Relaxed structures from a DFT study of the aqueous cleavage of the Hf-O bond of Hf(OH)3-OY(OH)2(H2O) (a cluster model of doped or mixed HfO2) by HF; 3 further explicit waters

They can include metastable forms and fragments. Learned potentials proposed many of the starting structures.

The reactants' complex (1 F, 14 H, 1 Hf, 10 O and 1 Y atoms, singlet), relaxed in B3LYP-D4 in a continuum of water:
27
pbc="F F F"
O 3.472 -0.51 -0.772
Y 1.391 -0.377 -0.948
O 1.257 1.811 -1.808
O 1.41 -1.475 -3.077
O 0.76 0.374 1.098
Hf -1.191 0.598 2.009
O -1.737 2.207 0.977
O -0.098 1.023 3.687
O -1.518 -1.22 1.023
F -1.193 2.331 -1.623
O -0.959 -0.255 -1.552
O -2.917 0.405 3.065
O 0.601 -2.396 0.034
H 4.431 -0.571 -0.796
H 0.298 2.148 -1.745
H 0.607 -1.863 -3.458
H 2.145 -2.042 -3.358
H -1.541 2.308 0.01
H -0.572 1.227 4.505
H -2.341 -1.693 1.215
H -1.414 -0.608 -0.754
H 1.83 2.496 -1.433
H -1.198 0.714 -1.605
H -3.123 -0.183 3.803
H -0.262 -2.113 0.47
H 0.384 -3.132 -0.559
H 1.48 0.796 1.59

The products' complex (1 F, 14 H, 1 Hf, 10 O and 1 Y atoms, singlet), relaxed in B3LYP-D4 in a continuum of water:
27
pbc="F F F"
O 1.591 1.37 -0.295
Y -0.623 1.97 0.201
O -1.094 3.011 -1.647
O -0.488 0.226 1.858
O -1.48 0.111 -1.046
Hf 1.162 -2.599 -0.494
O -0.874 -2.414 -0.506
O 2.271 -0.995 -1.147
O 1.166 -1.745 1.399
F 1.175 -3.321 -2.39
O -2.866 2.026 1.096
O 2.07 -4.271 0.183
O -0.043 3.573 1.448
H 2.303 1.683 0.282
H 2.583 -0.982 -2.064
H -1.313 -0.156 2.192
H 0.141 -0.55 1.699
H -1.426 -3.025 -1.015
H 1.868 0.457 -0.632
H 1.983 -1.58 1.89
H -3.186 2.864 1.465
H -1.006 3.968 -1.746
H -3.588 1.693 0.538
H 2.355 -4.968 -0.425
H 0.162 4.318 2.019
H -1.279 -0.851 -0.854
H -1.563 0.19 -2.008

An intermediate (1 F, 14 H, 1 Hf, 10 O and 1 Y atoms, singlet), relaxed in B3LYP-D4 in a continuum of water:
27
pbc="F F F"
O -3.137 2.609 -0.299
Y -1.33 1.617 0.139
O -1.908 0.749 2.24
O 0.744 1.977 1.14
O -1.124 -0.506 -0.48
Hf 0.385 -1.906 0.329
O 1.283 -1.89 -1.579
O 1.568 -3.324 1.23
O -0.668 -1.466 2.112
F -0.818 -3.43 -0.277
O 1.509 0.462 -2.751
O 1.734 -0.339 0.765
O -0.211 2.234 -1.833
H -3.633 3.421 -0.144
H -1.453 -0.175 2.285
H 0.787 2.233 2.073
H 1.226 1.068 1.052
H 1.024 -2.565 -2.222
H 2.356 -3.067 1.728
H -0.297 -1.79 2.944
H 2.426 0.742 -2.612
H -2.847 0.616 2.436
H 1.434 -0.44 -2.306
H 2.537 -0.272 0.229
H -0.725 2.557 -2.589
H 0.453 1.568 -2.196
H -1.315 -0.681 -1.414
